Relaxed structures: Ca2Pt7GaSi3

In Ca2Pt7GaSi3, one Ca atom in 4 was replaced by La or Hf. All runs used one cell of 26 atoms, in which the atoms and the lattice relaxed.

Ca2Pt7GaSi3 (I-4m2), relaxed in r2SCAN:
{"group": "I-4m2", "cell": {"a": 4.027, "c": 27.505}, "sites": [["Ca", "4e", 0, 0, 0.3369], ["Ga", "2b", 0, 0, 0.5], ["Pt", "2a", 0, 0, 0], ["Pt", "4e", 0, 0, 0.2062], ["Pt", "4f", 0, 0.5, 0.072], ["Pt", "4f", 0, 0.5, 0.5722], ["Si", "2d", 0, 0.5, 0.75], ["Si", "4e", 0, 0, 0.1199]]}

Ca2Pt7GaSi3 (I-4m2), relaxed in PBEsol:
{"group": "I-4m2", "cell": {"a": 4.001, "c": 27.429}, "sites": [["Ca", "4e", 0, 0, 0.3372], ["Ga", "2b", 0, 0, 0.5], ["Pt", "2a", 0, 0, 0], ["Pt", "4e", 0, 0, 0.2064], ["Pt", "4f", 0, 0.5, 0.0717], ["Pt", "4f", 0, 0.5, 0.572], ["Si", "2d", 0, 0.5, 0.75], ["Si", "4e", 0, 0, 0.1202]]}

Ca2Pt7GaSi3 (I-4m2), relaxed in HSE06:
{"group": "I-4m2", "cell": {"a": 4.022, "c": 27.456}, "sites": [["Ca", "4e", 0, 0, 0.337], ["Ga", "2b", 0, 0, 0.5], ["Pt", "2a", 0, 0, 0], ["Pt", "4e", 0, 0, 0.2066], ["Pt", "4f", 0, 0.5, 0.0722], ["Pt", "4f", 0, 0.5, 0.5722], ["Si", "2d", 0, 0.5, 0.75], ["Si", "4e", 0, 0, 0.1199]]}

Ca2Pt7GaSi3 (I-4m2), relaxed in HISS:
{"group": "I-4m2", "cell": {"a": 4.011, "c": 27.366}, "sites": [["Ca", "4e", 0, 0, 0.337], ["Ga", "2b", 0, 0, 0.5], ["Pt", "2a", 0, 0, 0], ["Pt", "4e", 0, 0, 0.2068], ["Pt", "4f", 0, 0.5, 0.0722], ["Pt", "4f", 0, 0.5, 0.5722], ["Si", "2d", 0, 0.5, 0.75], ["Si", "4e", 0, 0, 0.1198]]}

La substituting for Ca in Ca2Pt7GaSi3 (I-4m2), 1 in 4, relaxed in r2SCAN:
26
Lattice="-4.0449 4.0438 0 -4.0446 -4.0435 0 2.0223 2.0217 13.8173" pbc="T T T"
Ga -2.022 -2.022 0.023
Pt -4.045 0 0.001
Ga -2.022 2.022 0.053
Pt -4.042 -2.025 1.981
Pt -6.07 0.003 1.984
Pt -2.02 -0.002 1.984
Pt -4.047 2.025 1.981
Si -4.045 0 3.282
Si 0 0 3.306
Ca -2.022 -2.022 4.504
Ca -2.022 2.022 4.501
Pt -4.045 0 5.644
Pt 0 0 5.682
Si -6.037 0 6.87
Si -2.053 0 6.87
Pt -2.022 -2.022 8.128
Pt -2.022 2.022 8.128
Ca -4.045 0 9.312
La 0 0 9.276
Si -2.022 -2.022 10.545
Si -2.022 2.022 10.545
Pt -2.025 0 11.849
Pt -4.045 2.017 11.848
Pt 0 2.027 11.848
Pt -2.02 4.043 11.849
Pt 2.022 2.022 13.816

La substituting for Ca in Ca2Pt7GaSi3 (I-4m2), 1 in 4, relaxed in PBEsol:
26
Lattice="-4.0157 4.0171 0 -4.0159 -4.0173 0 2.008 2.0087 13.7734" pbc="T T T"
Ga -2.008 -2.009 0.022
Pt -4.016 0 0
Ga -2.008 2.009 0.044
Pt -4.014 -2.012 1.97
Pt -6.027 0.002 1.973
Pt -2.005 -0.002 1.973
Pt -4.018 2.012 1.97
Si -4.016 0 3.282
Si 0 0 3.308
Ca -2.008 -2.009 4.486
Ca -2.008 2.009 4.482
Pt -4.016 0 5.633
Pt 0 0 5.675
Si -5.995 0 6.854
Si -2.037 0 6.854
Pt -2.008 -2.009 8.096
Pt -2.008 2.009 8.096
Ca -4.016 0 9.29
La 0 0 9.256
Si -2.008 -2.009 10.496
Si -2.008 2.009 10.496
Pt -2.009 0 11.812
Pt -4.016 2.004 11.814
Pt 0 2.013 11.814
Pt -2.007 4.017 11.812
Pt 2.008 2.009 13.771

La substituting for Ca in Ca2Pt7GaSi3 (I-4m2), 1 in 4, relaxed in HSE06:
26
Lattice="-4.0351 4.0386 0 -4.0348 -4.0383 0 2.0174 2.0191 13.7971" pbc="T T T"
Ga -2.017 -2.019 0.026
Pt -4.035 0 0
Ga -2.018 2.019 0.048
Pt -4.033 -2.022 1.983
Pt -6.055 0.003 1.983
Pt -2.015 -0.002 1.983
Pt -4.037 2.022 1.983
Si -4.035 0 3.279
Si 0 0 3.302
Ca -2.017 -2.019 4.501
Ca -2.018 2.019 4.497
Pt -4.035 0 5.647
Pt 0 0 5.685
Si -6.023 0 6.865
Si -2.047 0 6.865
Pt -2.017 -2.019 8.104
Pt -2.018 2.019 8.104
Ca -4.035 0 9.297
La 0 0 9.267
Si -2.017 -2.019 10.525
Si -2.018 2.019 10.525
Pt -2.016 0 11.826
Pt -4.035 2.013 11.824
Pt 0 2.025 11.824
Pt -2.019 4.038 11.826
Pt -2.017 -2.019 13.794

La substituting for Ca in Ca2Pt7GaSi3 (I-4m2), 1 in 4, relaxed in HISS:
26
Lattice="-4.0241 4.027 0 -4.0235 -4.0263 0 2.0117 2.0132 13.7582" pbc="T T T"
Ga -2.012 -2.013 0.028
Pt -4.024 0 0.001
Ga -2.012 2.013 0.048
Pt -4.022 -2.016 1.978
Pt -6.038 0.003 1.976
Pt -2.01 -0.002 1.976
Pt -4.025 2.016 1.978
Si -4.024 0 3.268
Si 0 0 3.29
Ca -2.012 -2.013 4.488
Ca -2.012 2.013 4.484
Pt -4.024 0 5.633
Pt 0 0 5.671
Si -6.006 0 6.844
Si -2.042 0 6.844
Pt -2.012 -2.013 8.078
Pt -2.012 2.013 8.078
La 0 0 9.24
Ca -4.024 0 9.27
Si -2.012 -2.013 10.499
Si -2.012 2.013 10.499
Pt -2.01 0 11.795
Pt -4.024 2.007 11.791
Pt 0 2.02 11.791
Pt -2.014 4.026 11.795
Pt 2.012 2.013 13.756

Hf substituting for Ca in Ca2Pt7GaSi3 (I-4m2), 1 in 4, relaxed in r2SCAN:
26
Lattice="-3.9438 4.071 0 -3.9436 -4.0709 0 1.9718 2.0354 13.6965" pbc="T T T"
Ga -1.972 -2.035 0.047
Pt -3.948 -2.031 1.968
Pt -5.909 0.003 1.982
Pt -1.979 -0.003 1.982
Pt -3.939 2.031 1.968
Si -3.944 0 3.325
Si 0 0 3.28
Ca -1.972 -2.035 4.523
Ca -1.972 2.036 4.523
Pt 0 0 5.641
Pt -3.944 0 5.718
Si -1.917 0 6.945
Si -2.026 4.071 6.945
Pt -1.972 -2.035 8.066
Pt -1.972 2.036 8.067
Ca -3.944 0 9.22
Hf 0 0 9.21
Si -1.972 -2.035 10.355
Si -1.972 2.036 10.356
Pt -3.944 2.041 11.645
Pt 0 2.03 11.645
Pt -1.934 0 11.667
Pt -2.009 4.071 11.667
Pt -1.972 -2.035 13.659
Ga -3.944 0 13.693
Pt -1.972 2.036 13.655

Hf substituting for Ca in Ca2Pt7GaSi3 (I-4m2), 1 in 4, relaxed in PBEsol:
26
Lattice="-3.9228 4.0452 0 -3.9232 -4.0456 0 1.9616 2.0228 13.6537" pbc="T T T"
Ga -1.962 -2.023 0.036
Pt -3.926 -2.019 1.957
Pt -5.878 0.002 1.969
Pt -1.968 -0.002 1.969
Pt -3.92 2.019 1.957
Si -3.923 0 3.322
Si 0 0 3.281
Ca -1.962 -2.023 4.499
Ca -1.961 2.023 4.499
Pt 0 0 5.633
Pt -3.923 0 5.701
Si -1.914 0 6.92
Si -2.009 4.045 6.92
Pt -1.962 -2.023 8.032
Pt -1.961 2.023 8.033
Ca -3.923 0 9.196
Hf 0 0 9.203
Si -1.962 -2.023 10.315
Si -1.961 2.023 10.316
Pt -1.93 0 11.64
Pt -3.923 2.031 11.616
Pt 0 2.014 11.616
Pt -1.993 4.045 11.64
Pt -1.962 -2.023 13.618
Pt -1.961 2.023 13.615
Ga 0 4.045 13.651

Hf substituting for Ca in Ca2Pt7GaSi3 (I-4m2), 1 in 4, relaxed in HSE06:
26
Lattice="-3.9277 4.0751 0 -3.9277 -4.0751 0 1.9639 2.0376 13.6781" pbc="T T T"
Ga -1.964 -2.038 0.045
Pt -3.933 -2.033 1.969
Pt -5.885 0.003 1.98
Pt -1.971 -0.003 1.98
Pt -3.922 2.033 1.969
Si -3.928 0 3.32
Si 0 0 3.274
Ca -1.964 -2.038 4.519
Ca -1.964 2.038 4.519
Pt 0 0 5.645
Pt -3.928 0 5.725
Si -1.908 0 6.95
Si -2.019 4.075 6.95
Pt -1.964 -2.038 8.048
Pt -1.964 2.038 8.049
Ca -3.928 0 9.208
Hf 0 0 9.187
Si -1.964 -2.038 10.337
Si -1.964 2.038 10.338
Pt -1.923 0 11.647
Pt -3.928 2.04 11.623
Pt 0 2.035 11.623
Pt -2.004 4.075 11.647
Pt -1.964 -2.038 13.638
Pt -1.964 2.038 13.635
Ga -3.928 0 13.671

Hf substituting for Ca in Ca2Pt7GaSi3 (I-4m2), 1 in 4, relaxed in HISS:
26
Lattice="-3.9152 4.0625 0 -3.9149 -4.0622 0 1.9574 2.0311 13.6358" pbc="T T T"
Ga -1.957 -2.031 0.046
Pt -3.919 -2.027 1.963
Pt -5.866 0.002 1.972
Pt -1.964 -0.002 1.972
Pt -3.911 2.027 1.963
Si -3.915 0 3.306
Si 0 0 3.262
Ca -1.957 -2.031 4.503
Ca -1.958 2.031 4.504
Pt 0 0 5.632
Pt -3.915 0 5.711
Si -1.902 0 6.933
Si -2.013 4.062 6.933
Pt -1.957 -2.031 8.023
Pt -1.958 2.031 8.024
Ca -3.915 0 9.181
Hf 0 0 9.155
Si -1.957 -2.031 10.307
Si -1.958 2.031 10.308
Pt -1.922 0 11.61
Pt -3.915 2.039 11.585
Pt 0 2.024 11.585
Pt -1.993 4.063 11.61
Pt -1.957 -2.031 13.595
Ga -3.915 0 13.626
Pt -1.958 2.031 13.592
